Relaxed structures: amorphous Zr64La36 oxynitride with 23% N

A learned potential made each cell by melting and quenching, and DFT then relaxed it at 0 K.

A cell of the glass, with its volume free (La14N14O48Zr24), relaxed in r2SCAN+rVV10:
100
Lattice="11.4278 0 0 0 11.4278 0 0 0 11.4278" pbc="T T T"
O 6.498 1.332 0.092
O 10.797 3.124 0.135
O 7.818 10.368 0.201
O 1.002 0.14 0.269
O 5.428 4.063 0.649
Zr 8.028 8.264 0.578
Zr 9.555 4.784 0.663
N 10.02 8.826 0.917
La 10.111 11.216 1.043
La 1.754 5.302 1.109
Zr 4.706 8.517 1.051
N 4.518 10.719 1.061
O 8.106 3.519 1.443
O 8.407 6.43 1.427
N 1.318 7.975 1.556
La 4.366 2.335 1.71
Zr 6.53 11.032 1.711
O 1.861 2.823 1.862
O 3.907 6.612 1.925
La 2.17 10.374 1.965
La 6.242 5.731 2.141
N 6.461 8.962 2.136
O 10.851 5.269 2.227
O 8.428 0.635 2.424
La 10.702 7.876 2.882
O 6.021 1.124 3.048
O 3.673 8.944 3.024
Zr 7.885 2.376 3.246
O 0.684 0.067 3.25
O 6.279 3.719 3.463
Zr 2.559 7.308 3.515
O 1.639 5.461 3.623
O 3.67 2.361 4.031
Zr 11.101 4.944 4.204
O 9.82 9.633 4.19
O 9.187 3.736 4.278
La 1.498 2.068 4.363
N 6.803 6.511 4.465
O 1.116 8.703 4.522
La 5.254 8.843 4.799
Zr 5.225 1.565 5.03
Zr 11.385 10.645 4.953
O 4.48 11.108 5.028
N 10.684 6.63 5.084
O 3.731 6.944 5.101
O 10.33 0.935 5.214
Zr 6.952 4.649 5.205
La 8.507 7.722 5.447
N 7.36 1.991 5.528
O 0.133 3.519 5.584
O 7.157 9.524 5.763
O 1.614 0.233 6.023
Zr 9.713 2.936 6.329
N 5.309 4.22 6.321
La 8.419 11.296 6.255
Zr 0.403 7.795 6.525
Zr 3.846 5.612 6.714
O 10.5 9.588 6.814
Zr 3.47 11.088 6.928
N 8.095 4.291 6.983
N 4.808 1.451 7.106
O 1.961 6.75 7.244
O 4.38 9.298 7.324
O 2.592 4.242 7.471
O 1.641 9.311 7.501
Zr 6.392 2.851 7.553
O 9.898 1.466 7.698
O 7.887 7.277 7.661
N 10.595 6.942 8.013
O 10.391 4.072 8.11
O 4.455 6.789 8.228
Zr 8.892 5.539 8.429
O 8.19 10.226 8.468
Zr 2.905 8.192 8.593
Zr 9.594 8.665 8.635
La 0.412 11.346 8.587
N 2.813 0.13 8.826
La 3.322 2.594 8.879
La 0.921 5.214 8.873
La 6.189 8.435 8.882
O 7.68 2.049 9.108
O 5.506 3.482 9.298
O 0.643 2.164 9.396
O 5.804 10.786 9.512
Zr 9.913 2.531 9.618
O 11.11 9.389 9.747
Zr 7.713 0.179 9.97
O 1.773 7.224 9.981
O 8.518 7.751 10.077
N 8.566 4.394 10.22
N 9.668 0.669 10.382
O 3.799 9.033 10.38
Zr 4.085 11.095 10.405
O 2.1 4.034 10.681
Zr 6.815 3.259 10.86
O 3.347 1.593 11.129
O 11.09 6.015 11.117
O 6.064 7.638 11.241
Zr 0.194 7.964 11.177
Zr 1.267 2.163 11.425

A cell of the glass, with its volume free (La13N15O47Zr25), relaxed in r2SCAN+rVV10:
100
Lattice="11.2679 0 0 0 11.2679 0 0 0 11.2679" pbc="T T T"
O 8.53 0.26 0.136
O 3.51 0.094 0.171
Zr 3.79 9.08 0.216
O 6.089 1.641 0.274
Zr 10.007 4.83 0.382
N 10.215 2.694 0.522
O 4.268 4.196 0.461
Zr 7.064 6.129 0.664
O 7.829 4.039 0.785
Zr 0.288 9.088 0.839
Zr 1.077 2.709 1.089
Zr 10.105 0.664 1.397
O 7.423 7.957 1.544
O 3.439 7.464 1.565
La 6.878 10.823 1.708
O 3.165 2.16 1.825
N 1.407 4.512 1.838
O 4.783 9.828 1.853
O 1.994 9.844 2.094
O 9.545 5.623 2.221
N 0.401 7.492 2.191
O 5.821 5.84 2.258
Zr 3.465 0.179 2.373
O 0.643 1.23 2.402
N 10.302 10.048 2.404
O 8.57 1.078 2.761
La 4.051 4.511 3.002
O 5.208 0.779 3.218
Zr 0.255 5.561 3.172
La 9.207 7.962 3.204
La 8.383 3.459 3.259
La 5.683 7.91 3.3
Zr 2.204 7.972 3.32
Zr 0.614 10.633 3.707
O 7.399 9.888 3.751
O 6.071 3.726 4.005
N 10.622 3.924 4.118
O 2.073 6.08 4.137
O 2.47 0.343 4.167
O 3.84 8.743 4.31
Zr 8.769 11.183 4.701
La 1.218 2.561 4.761
O 7.295 7 4.84
N 10.796 0.584 4.9
Zr 5.476 1.869 4.901
N 1.119 9.032 4.908
O 7.51 1.505 5.082
O 3.571 2.995 5.103
O 10.493 6.683 5.081
O 4.464 5.779 5.164
O 9.258 9.151 5.341
O 8.22 4.321 5.627
Zr 6.32 5.203 5.706
Zr 10.189 4.824 5.945
La 3.388 10.249 5.99
O 0.976 4.652 6.312
Zr 10.949 8.412 6.34
Zr 2.752 5.793 6.443
N 4.889 0.813 6.556
Zr 7.68 8.148 6.612
O 10.436 2.738 6.771
O 5.799 3.446 6.76
O 9.064 0.097 6.883
Zr 11.059 0.704 6.966
O 1.808 1.634 7.161
La 8.043 2.295 7.257
Zr 3.863 2.679 7.318
N 6.609 6.461 7.408
O 3.535 7.487 7.385
O 6.248 9.165 7.611
O 0.78 7.197 7.682
O 0.372 10.007 7.729
N 3.052 4.489 7.942
N 9.276 8.084 7.851
O 9.702 5.181 8.018
N 3.228 10.101 8.39
La 0.658 3.657 8.546
Zr 2.169 8.469 8.678
Zr 5.27 7.625 8.789
La 5.499 11.146 8.834
O 10.82 1.174 8.944
Zr 7.629 5.466 8.941
O 7.625 0.911 9.148
O 4.169 1.85 9.198
O 7.635 3.501 9.294
Zr 10.384 6.833 9.266
La 9.461 10.447 9.361
La 1.779 0.323 9.659
O 3.504 7.473 9.964
N 6.124 6.288 10.137
N 0.308 5.39 10.319
O 5.448 9.204 10.316
N 8.838 6.105 10.52
O 10.475 8.493 10.48
O 2.03 2.645 10.576
O 1.847 9.171 10.667
Zr 7.893 2.241 10.847
Zr 4.166 2.322 11.209
La 2.591 5.675 11.156
O 11.242 11.024 11.201

A cell of the glass, with its volume free (La14N14O48Zr24), relaxed in r2SCAN+rVV10:
100
Lattice="11.3404 0 0 0 11.3404 0 0 0 11.3404" pbc="T T T"
O 9.216 9.607 0.438
O 3.318 8.52 0.524
O 4.985 5.598 0.666
O 3.154 3.335 0.824
O 7.343 4.058 1.022
N 7.617 7.146 1.008
Zr 1.648 1.893 1.068
O 10.69 7.03 1.155
La 4.085 10.535 1.329
Zr 7.364 9.249 1.396
La 1.126 8.44 1.511
Zr 10.2 0.043 1.622
La 5.286 2.863 1.619
O 2.223 6.183 1.551
O 10.962 3.864 1.69
O 8.77 1.487 2.098
Zr 6.066 6.402 2.152
La 9.284 5.453 2.274
O 5.941 0.102 2.544
O 3.048 1.151 2.621
N 0.283 1.362 2.561
O 5.845 8.312 2.714
O 11.211 10.043 2.74
O 8.441 10.203 2.896
N 2.558 9.776 3.22
O 4.527 4.864 3.3
Zr 2.616 5.792 3.509
Zr 7.64 0.654 3.573
O 7.179 5.452 3.586
Zr 1.404 0.202 3.809
Zr 11.18 3.178 3.802
O 6.338 2.396 3.898
O 1.039 7.232 4.097
O 9.599 6.878 4.281
N 1.391 4.471 4.447
La 9.888 9.145 4.574
La 4.533 0.746 4.745
Zr 5.743 4.15 4.808
N 9.85 4.441 4.794
O 3.59 7.139 4.759
Zr 2.262 8.8 4.939
O 9.037 0.274 5.106
La 5.639 8.51 5.207
O 6.557 10.892 5.24
O 2.452 1.096 5.358
N 11.318 1.883 5.375
O 0.645 10.223 5.359
Zr 8.095 5.932 5.469
Zr 11.284 5.901 5.479
N 3.784 9.998 5.849
O 5.929 5.985 5.887
O 7.893 8.018 5.888
O 4.589 3.146 6.074
O 7.383 3.84 6.174
Zr 10.926 0.348 6.573
La 1.955 2.91 6.633
O 11.017 7.644 6.785
Zr 7.82 11.154 6.832
O 9.609 9.927 6.953
O 0.407 4.727 7.09
O 9.057 5.928 7.208
La 9.692 3.48 7.254
O 2.456 7.893 7.376
O 9.165 1.107 7.604
La 4.145 6.163 7.616
O 5.122 8.328 7.566
Zr 9.02 7.965 7.732
Zr 6.264 3.05 7.771
Zr 3.44 9.708 7.762
O 6.358 1.002 7.858
O 0.299 1.591 8.052
O 7.536 9.806 8.389
Zr 0.776 8.222 8.59
N 1.364 10.225 8.572
O 2.975 1.848 8.655
N 5.05 4.251 8.788
O 7.832 3.464 8.968
O 4.722 10.417 9.143
O 7.69 7.361 9.358
N 10.209 8.383 9.365
Zr 6.066 8.735 9.446
Zr 1.426 0.766 9.576
La 9.654 10.726 9.685
O 4.922 7.056 9.781
Zr 6.148 0.475 9.94
O 2.76 5.162 9.857
Zr 3.574 3.212 10.046
La 6.814 5.283 10.281
O 1.44 7.352 10.322
O 8.049 0.846 10.473
O 1.308 2.811 10.508
N 5.256 2.051 10.749
N 9.541 5.291 10.697
Zr 9.347 7.317 10.945
La 0.569 5.056 11.122
Zr 3.419 6.676 11.122
N 11.102 0.609 11.183
N 6.247 9.931 11.189
O 2.554 0.444 11.318
La 8.996 2.803 11.268

A cell of the glass, with its volume free (La13N15O47Zr25), relaxed in r2SCAN+rVV10:
100
Lattice="11.358 0 0 0 11.358 0 0 0 11.358" pbc="T T T"
La 8.984 3.508 0.105
N 4.873 9.596 0.126
La 5.033 1.327 0.15
N 6.547 4.846 0.303
O 2.485 8.25 0.355
La 10.407 8.684 0.409
O 3.797 3.376 0.646
O 10.736 5.144 0.691
Zr 7.025 9.63 0.656
Zr 4.415 7.829 1.066
O 3.006 0.129 1.437
O 6.847 0.315 1.378
La 0.211 0.842 1.465
O 8.739 9.717 1.81
O 0.669 9.926 1.755
O 1.738 4.897 1.873
O 9.512 1.696 2.228
Zr 6.473 4.911 2.291
O 6.066 8.443 2.33
O 10.641 7.559 2.416
Zr 3.135 3.468 2.548
Zr 11.301 5.634 2.604
N 3.285 7.792 2.83
Zr 7.809 1.206 2.879
O 1.699 2.013 3.009
O 4.514 2.023 3.058
N 4.621 5.012 3.076
O 7.267 3.209 3.212
O 7.881 6.011 3.217
Zr 1.279 8.688 3.199
Zr 3.226 0.438 3.666
La 8.448 8.318 3.679
N 10.48 4.318 3.799
Zr 4.67 8.894 4.037
Zr 3.158 6.171 4.075
O 1.09 6.726 4.235
N 2.529 9.881 4.306
O 5.072 10.938 4.293
O 7.902 0.2 4.612
O 2.672 4.165 4.675
Zr 8.735 4.74 4.731
O 11.175 9.122 4.683
La 0.627 2.772 5.147
La 5.327 3.129 5.055
O 6.547 8.774 5.155
O 9.318 6.671 5.37
N 4.101 7.389 5.411
N 10.86 0.678 5.506
N 2.457 0.981 5.476
O 9.03 2.963 5.84
Zr 1.068 10.776 5.776
O 6.893 4.715 5.915
Zr 11.115 7.441 5.946
Zr 6.282 10.745 6.067
Zr 9.049 0.988 6.204
O 6.232 1.383 6.607
La 6.078 6.711 6.85
O 1.264 8.74 6.843
O 0.334 5.777 6.95
O 4.382 3.445 7.015
Zr 3.273 8.587 7.061
O 8.002 10.436 7.222
N 4.689 10.179 7.276
La 2.561 4.813 7.357
O 1.581 2.725 7.613
La 3.557 1.282 7.698
O 10.253 8.326 7.678
O 1.152 11.13 7.817
N 3.597 6.908 8.043
O 9.245 1.496 8.216
La 6.87 3.244 8.243
O 8.171 6.871 8.245
Zr 8.305 8.89 8.706
O 5.823 5.215 8.801
O 6.218 8.171 8.776
Zr 0.442 9.415 8.783
La 10.313 5.916 8.869
La 0.246 1.63 9.145
O 2.677 9.158 9.169
Zr 5.173 9.814 9.389
O 9.844 10.074 9.55
O 4.898 2.716 9.57
O 8.397 4.795 9.681
Zr 8.546 0.525 9.823
O 11.035 3.861 9.807
O 3.774 0.126 9.909
N 2.482 5.024 9.913
Zr 2.729 7.115 9.9
O 0.469 7.607 9.865
N 7.001 10.493 10.005
Zr 7 6.386 10.11
O 7.401 2.078 10.341
Zr 4.549 4.539 10.477
O 0.786 10.645 10.521
N 4.649 6.662 10.799
N 8.122 8.057 10.862
O 9.964 1.271 10.991
Zr 1.143 4.207 11.22
O 1.263 2.254 11.281
Zr 2.638 10.258 11.26
